Relaxed structures from a DFT study of the gas-phase ligand exchange ScCl3 + AlH(CH3)2 → ScHCl2 + Al(CH3)2Cl

They can include metastable forms and fragments. Learned potentials proposed many of the starting structures.

An intermediate (1 Al, 2 C, 3 Cl, 7 H and 1 Sc atoms, singlet), relaxed in ωB97X-D3(BJ):
14
pbc="F F F"
Sc -1.095 -1.387 -1.852
Cl 0.274 -2.112 -0.006
Cl -3.303 -1.884 -1.675
Cl -0.081 -1.424 -3.882
Al 0.209 0.213 0.351
C 1.973 0.898 -0.081
H 2.715 0.604 0.681
H 1.976 2 -0.13
H 2.331 0.522 -1.054
C -0.885 0.512 1.925
H -0.364 0.192 2.843
H -1.132 1.581 2.047
H -1.837 -0.043 1.874
H -0.782 0.329 -1.041

The reactants' complex (1 Al, 2 C, 3 Cl, 7 H and 1 Sc atoms, singlet), relaxed in ωB97X-D3(BJ):
14
pbc="F F F"
Sc -0.799 0.344 1.832
Cl 1.117 0.171 3.045
Cl -2.769 0.093 2.945
Cl -0.76 2.224 0.34
Al -0.252 0.458 -1.102
C -0.719 -1.152 0.142
H -0.597 -1.807 -0.737
H -1.755 -1.363 0.48
H -0.002 -1.588 0.873
C 1.674 0.518 -1.359
H 2.208 0.522 -0.393
H 2.037 -0.353 -1.932
H 1.985 1.421 -1.911
H -1.367 0.512 -2.222
